Relaxed surfaces of SrN4HfTaK (P2/m)

Miller indices refer to the conventional cell with roughly a = 5.7 Å, b = 3.3 Å, c = 12.3 Å, beta = 98.9°. A slab's termination, or an adsorbate's site, needn't be the most stable one. Unless it was free, the lattice is the bulk crystal's, which may come from another functional.

A (11-3) slab (10 Hf, 10 K, 40 N, 10 Sr and 10 Ta atoms), relaxed in r2SCAN with the first 16 atoms held:
80
Lattice="6.5347 0 0 0.1036 14.3779 0 0 0 25.8516" pbc="T T F"
N 3.337 13.905 12.577
N 0.219 13.928 12.663
N 0.081 6.425 12.799
N 3.324 6.417 12.787
Ta 1.623 0.83 12.888
Hf 4.917 0.905 12.861
Sr 1.705 4.425 12.926
Sr 4.973 4.425 12.926
K 1.757 11.614 12.926
K 5.024 11.614 12.926
Hf 5.028 7.945 12.991
Ta 1.788 8.019 12.964
N 0.086 2.432 13.065
N 3.33 2.425 13.053
N 3.295 9.299 13.189
N 0.177 9.322 13.275
K 1.73 8.646 7.684
K 4.991 8.587 7.729
Sr 4.907 1.343 7.815
Sr 1.626 1.379 7.831
N 3.512 11.117 7.853
N 3.368 3.539 8.061
N 6.481 3.473 8.138
N 0.095 10.984 8.06
Hf 1.797 12.265 8.238
N 6.625 13.822 8.196
Ta 5.122 12.174 8.304
Ta 5.033 4.86 8.446
Hf 1.741 4.951 8.378
N 6.518 6.287 8.401
N 3.348 13.954 8.378
N 3.354 6.376 8.543
N 1.851 12.442 10.277
N 5.006 12.402 10.253
N 4.987 4.885 10.393
N 1.733 4.95 10.41
Ta 3.35 13.832 10.417
Sr 0.075 2.837 10.541
Sr 3.32 2.85 10.506
Ta 3.341 6.616 10.532
K 3.395 10.11 10.469
Hf 0.119 13.819 10.472
N 1.697 0.94 10.63
N 4.932 0.921 10.613
Hf 0.083 6.54 10.564
K 0.138 10.092 10.561
N 4.92 7.82 10.8
N 1.784 7.859 10.872
N 1.626 0.991 14.979
N 5.025 1.029 15.052
N 1.713 7.91 15.222
N 5.013 7.928 15.239
Ta 0.069 2.234 15.32
Hf 3.328 2.309 15.287
Sr 0.091 6 15.345
Sr 3.335 6.012 15.31
K 3.376 13.136 15.291
N 1.678 3.899 15.442
Ta 0.164 9.395 15.435
Hf 3.395 9.408 15.379
K 0.119 13.117 15.383
N 4.958 3.964 15.458
N 1.663 10.785 15.575
N 5.043 10.825 15.599
N 0.056 2.473 17.309
Ta 4.912 3.99 17.406
N 3.427 2.562 17.451
Hf 1.669 3.899 17.474
N 0.166 9.274 17.473
Ta 4.927 11.053 17.548
Hf 1.717 10.962 17.613
N 3.464 5.377 17.714
N 3.423 9.405 17.656
N 0.042 5.31 17.791
N 3.419 12.243 17.791
Sr 1.784 7.471 18.02
Sr 5.039 7.507 18.037
N 6.537 12.111 17.999
K 4.954 0.262 18.122
K 1.68 0.204 18.167

A (001) slab (4 Hf, 4 K, 16 N, 4 Sr and 4 Ta atoms), relaxed in r2SCAN with the first 12 atoms held:
32
Lattice="5.6729 0 0 0 6.4868 0 0 0 27.8075" pbc="T T F"
N 3.808 0 12.134
N 0.944 1.622 12.133
N 3.808 3.243 12.134
N 0.944 4.865 12.133
Sr 0 0 13.904
Sr 2.836 1.622 13.904
Sr 0 3.243 13.904
Sr 2.836 4.865 13.904
N 1.865 0 15.674
N 4.729 1.622 15.674
N 1.865 3.243 15.674
N 4.729 4.865 15.674
K 0.977 1.261 7.976
K 3.819 3.6 7.95
N 2.91 1.674 9.868
N 5.585 3.233 9.897
N 2.932 4.898 9.935
N 5.596 0.027 9.96
Hf 1.876 0.009 10.924
Ta 4.661 1.719 10.853
Hf 1.849 3.27 10.912
Ta 4.68 4.985 10.872
Hf 3.824 0.026 16.895
Ta 0.993 1.741 16.936
Hf 3.797 3.252 16.883
Ta 1.012 4.962 16.954
N 0.077 3.271 17.847
N 2.741 1.655 17.872
N 2.763 4.917 17.94
N 0.088 6.476 17.911
K 4.696 4.504 19.832
K 1.854 0.356 19.857

A (101) slab (6 Hf, 6 K, 24 N, 6 Sr and 6 Ta atoms), relaxed in r2SCAN with the first 16 atoms held:
48
Lattice="3.2434 0 0 0 14.3708 0 0 0 28.2805" pbc="T T F"
N 0 8.053 12.615
N 0 0.533 12.767
Ta 1.622 2.058 12.82
K 1.622 5.702 12.865
Ta 1.622 9.345 12.91
Sr 1.622 12.887 12.865
N 0 10.87 12.962
N 0 3.35 13.115
N 1.622 9.425 14.898
N 1.622 2.003 15.16
Sr 0 0 15.282
Hf 0 3.492 15.304
K 0 7.185 15.282
Hf 0 10.879 15.26
N 1.622 12.368 15.404
N 1.622 4.946 15.666
K 1.622 2.686 7.588
Sr 1.622 9.725 7.742
N 0 5.137 7.872
N 0 11.988 8.011
N 0 7.877 8.117
Ta 1.622 6.288 8.226
N 0 0.35 8.313
Ta 1.622 13.333 8.346
N 1.622 6.415 10.137
N 1.622 13.345 10.271
K 0 4.177 10.429
Hf 0 7.923 10.415
Hf 0 0.647 10.465
N 1.622 9.369 10.464
Sr 0 11.251 10.457
N 1.622 1.954 10.779
N 0 10.997 17.415
N 0 3.466 17.596
Sr 1.622 1.585 17.719
Ta 1.622 4.999 17.732
K 1.622 8.688 17.731
Ta 1.622 12.234 17.773
N 0 13.823 17.8
N 0 6.316 17.874
N 1.622 12.385 19.701
N 1.622 4.897 19.849
Hf 0 13.919 19.876
Hf 0 6.588 19.959
N 1.622 0.921 20.132
N 1.622 7.826 20.236
Sr 0 3.099 20.362
K 0 10.092 20.59

A (100) slab (8 Hf, 8 K, 32 N, 8 Sr and 8 Ta atoms), relaxed in r2SCAN with the first 20 atoms held:
64
Lattice="6.4868 0 0 0 12.3857 0 0 0 26.7793" pbc="T T F"
Ta 1.622 3.701 11.926
Ta 4.865 3.701 11.926
Hf 0 10.024 12.006
Hf 3.243 10.024 12.006
N 0 4.776 12.702
N 3.243 4.776 12.702
N 1.622 11.339 12.72
N 4.865 11.339 12.72
Sr 0 0.845 13.39
Sr 3.243 0.845 13.39
K 1.622 7.038 13.39
K 4.865 7.038 13.39
N 1.622 2.736 14.059
N 4.865 2.736 14.059
N 0 9.3 14.077
N 3.243 9.3 14.077
Hf 0 4.051 14.773
Hf 3.243 4.051 14.773
Ta 1.622 10.375 14.854
Ta 4.865 10.375 14.854
K 1.613 7.161 6.941
Sr 0.004 0.489 7.411
N 1.549 1.961 8.481
N 4.942 1.954 8.487
N 0.026 8.608 8.482
N 3.214 8.569 8.496
Hf 3.249 2.997 9.282
Ta 4.848 9.396 9.317
Hf 0.001 3.114 9.36
Ta 1.636 9.448 9.369
N 0.005 10.948 9.795
N 3.243 10.83 9.949
N 4.839 4.345 10.089
N 1.649 4.359 10.083
Sr 1.658 0.292 10.402
Sr 4.832 0.277 10.395
K 3.259 6.509 10.353
K 6.472 6.536 10.352
N 4.886 8.752 11.124
N 3.244 2.271 11.23
N 1.6 8.759 11.16
N 0.006 2.301 11.27
N 0 11.805 15.549
N 3.249 11.775 15.509
N 4.844 5.316 15.619
N 1.643 5.323 15.655
Sr 1.589 1.413 16.384
Sr 4.901 1.398 16.377
K 3.229 7.54 16.427
K 0.016 7.567 16.427
N 1.595 9.731 16.69
N 4.892 9.717 16.696
N 0 3.245 16.83
N 3.248 3.128 16.984
Ta 4.88 4.627 17.41
Hf 3.244 10.962 17.419
Ta 1.604 4.68 17.462
Hf 0.006 11.079 17.497
N 3.269 5.468 18.298
N 6.457 5.506 18.283
N 1.699 12.122 18.292
N 4.793 12.114 18.298
Sr 3.247 1.201 19.369
K 4.856 6.915 19.838

A (102) slab (12 Hf, 12 K, 48 N, 12 Sr and 12 Ta atoms), relaxed in r2SCAN with the first 36 atoms held:
96
Lattice="6.4868 0 0 0 17.9999 0 0 0 27.1399" pbc="T T F"
Sr 1.622 2.079 11.64
Sr 4.865 2.079 11.64
K 0 11.079 11.64
K 3.243 11.079 11.64
N 0 0.162 12.276
N 3.243 0.162 12.276
N 1.622 9.024 12.611
N 4.865 9.024 12.611
Ta 1.622 16.679 12.635
Ta 4.865 16.679 12.635
Hf 0 7.527 12.654
Hf 3.243 7.527 12.654
N 0 15.355 12.698
N 3.243 15.355 12.698
N 1.622 6.054 12.915
N 4.865 6.054 12.915
Sr 0 4.157 13.57
Sr 3.243 4.157 13.57
K 1.622 13.157 13.57
K 4.865 13.157 13.57
N 1.622 2.261 14.225
N 4.865 2.261 14.225
N 0 10.96 14.442
N 3.243 10.96 14.442
Hf 0 0.788 14.486
Hf 3.243 0.788 14.486
Ta 1.622 9.635 14.505
Ta 4.865 9.635 14.505
N 1.622 17.29 14.529
N 4.865 17.29 14.529
N 0 8.152 14.864
N 3.243 8.152 14.864
Sr 1.622 6.236 15.5
Sr 4.865 6.236 15.5
K 0 15.236 15.5
K 3.243 15.236 15.5
K 3.237 6.497 7.547
Sr 4.866 15.297 7.571
N 3.289 13.886 8.489
N 6.445 13.887 8.487
N 1.641 4.87 8.792
N 4.844 4.869 8.792
Ta 1.62 12.528 8.94
Hf 0.002 3.424 9.001
Hf 3.243 3.376 9.04
N 0.018 11.233 8.979
N 3.226 11.223 8.973
Ta 4.863 12.424 9.038
N 1.614 1.98 9.149
N 4.871 1.962 9.145
K 1.592 9.044 9.476
K 4.906 8.978 9.494
Sr 0.031 17.938 9.573
Sr 3.209 17.922 9.58
N 4.865 16.099 10.12
N 1.621 16.149 10.438
N 3.243 6.839 10.545
Ta 1.612 5.581 10.623
Ta 4.873 5.572 10.624
N 0 6.833 10.587
Hf 0.019 14.69 10.562
Hf 3.226 14.686 10.563
N 1.621 13.179 10.735
N 4.864 13.138 10.823
N 3.246 4.001 11.012
N 6.485 4.02 10.985
N 0.003 4.313 16.128
N 3.242 4.295 16.155
N 1.62 13.176 16.317
N 4.865 13.136 16.405
Ta 1.63 2.743 16.516
Ta 4.855 2.734 16.517
N -0.001 1.476 16.595
N 3.244 1.481 16.553
Hf 3.263 11.624 16.578
Hf 6.47 11.629 16.577
N 4.865 10.165 16.702
N 1.622 10.215 17.02
Sr 3.275 8.377 17.567
Sr 6.452 8.393 17.56
K 1.663 17.336 17.646
K 4.835 17.271 17.664
N 4.857 6.334 17.991
N 1.628 6.353 17.995
Hf 0 4.939 18.1
Hf 3.245 4.891 18.139
Ta 1.62 13.891 18.102
Ta 4.863 13.786 18.2
N 3.261 15.081 18.161
N 6.469 15.091 18.167
N 1.6 3.445 18.348
N 4.884 3.445 18.348
N 0.046 12.429 18.651
N 3.202 12.427 18.653
K 6.48 1.818 19.593
Sr 1.623 11.017 19.569

A (311) slab (14 Hf, 14 K, 56 N, 14 Sr and 14 Ta atoms), relaxed in r2SCAN with the first 42 atoms held:
112
Lattice="11.2632 0 0 1.8727 12.6656 0 0 0 27.3394" pbc="T T F"
N 2.85 4.253 11.606
N 3.749 10.954 11.638
N 9.395 10.948 11.661
Sr 0 0 12.09
Sr 5.632 0 12.09
K 0.936 6.333 12.09
K 6.568 6.333 12.09
N 3.741 1.717 12.519
N 9.387 1.712 12.542
N 10.286 8.413 12.574
N 4.742 8.35 12.712
Ta 8.418 9.325 12.831
Ta 1.916 2.925 12.929
Hf 7.531 2.857 12.883
Hf 2.802 9.393 12.877
N 5.592 3.899 13.048
N 11.311 3.837 13.185
N 6.593 10.532 13.241
N 12.21 10.538 13.217
K 3.766 5.917 13.67
K 9.398 5.917 13.67
Sr 4.702 12.249 13.67
Sr 10.334 12.249 13.67
N 0.939 1.301 14.099
N 6.585 1.295 14.122
N 7.484 7.996 14.154
N 1.94 7.934 14.291
Ta 5.616 8.909 14.41
Hf 4.73 2.44 14.463
Ta 10.377 2.508 14.509
Hf 11.264 8.977 14.456
N 2.79 3.483 14.628
N 8.509 3.42 14.765
N 3.791 10.116 14.82
N 9.408 10.121 14.797
K 0.964 5.5 15.249
K 6.596 5.5 15.249
Sr 1.9 11.833 15.249
Sr 7.532 11.833 15.249
N 3.783 0.879 15.702
N 9.4 0.885 15.678
N 4.682 7.58 15.734
N 0.662 3.182 7.906
N 2.101 10.67 8.163
K 6.429 6.902 8.318
Sr 11.213 0.928 8.353
N 8.467 4.977 8.499
K 12.215 7.365 8.509
Hf 11.291 10.726 8.546
N 9.518 11.794 8.546
Sr 5.623 0.875 8.597
Ta 10.294 4.071 8.562
N 9.493 2.569 9.449
N 3.721 2.5 9.545
N 4.492 9.084 9.616
N 10.46 9.204 9.559
Hf 1.86 3.45 9.728
Ta 7.522 3.934 9.925
Ta 2.888 10.059 9.882
Hf 8.505 10.41 9.877
N 5.768 4.754 10.139
N 11.235 4.804 10.063
N 6.733 11.475 10.082
N 11.995 11.419 10.334
Sr 2.874 0.407 10.408
Sr 8.435 0.598 10.396
K 9.355 6.875 10.353
K 3.792 6.717 10.494
N 6.568 2.174 10.772
N 0.938 2.055 10.873
N 1.83 8.776 10.987
N 7.605 8.817 11.087
Ta 4.7 3.361 11.17
Hf 5.662 9.774 11.203
Hf 10.356 3.262 11.419
Ta 11.263 9.78 11.364
N 8.442 4.365 11.569
N 10.353 7.468 15.77
Hf 8.439 8.571 15.921
Ta 7.532 2.053 15.975
Hf 1.87 2.059 16.137
Ta 2.832 8.472 16.169
N 11.19 3.016 16.253
N 5.702 3.057 16.352
N 6.594 9.778 16.466
N 12.228 9.659 16.567
K 3.74 5.116 16.846
Sr 10.36 11.235 16.943
Sr 4.658 11.426 16.932
N 6.8 0.414 17.006
K 9.44 4.958 16.987
N 1.764 7.079 17.201
N 0.799 0.358 17.258
N 7.56 7.029 17.277
Ta 11.273 7.899 17.414
Hf 10.29 1.423 17.462
Ta 4.644 1.774 17.457
Hf 5.672 8.383 17.611
N 3.04 2.749 17.723
N 8.335 2.629 17.781
N 3.811 9.333 17.795
N 9.302 9.264 17.89
Sr 1.909 10.958 18.742
N 9.277 0.039 18.793
Hf 7.505 1.107 18.794
K 6.58 4.468 18.831
N 10.328 6.856 18.84
Ta 8.502 7.762 18.777
K 1.103 4.931 19.022
Sr 7.582 10.905 18.986
N 5.431 1.163 19.176
N 6.87 8.651 19.433
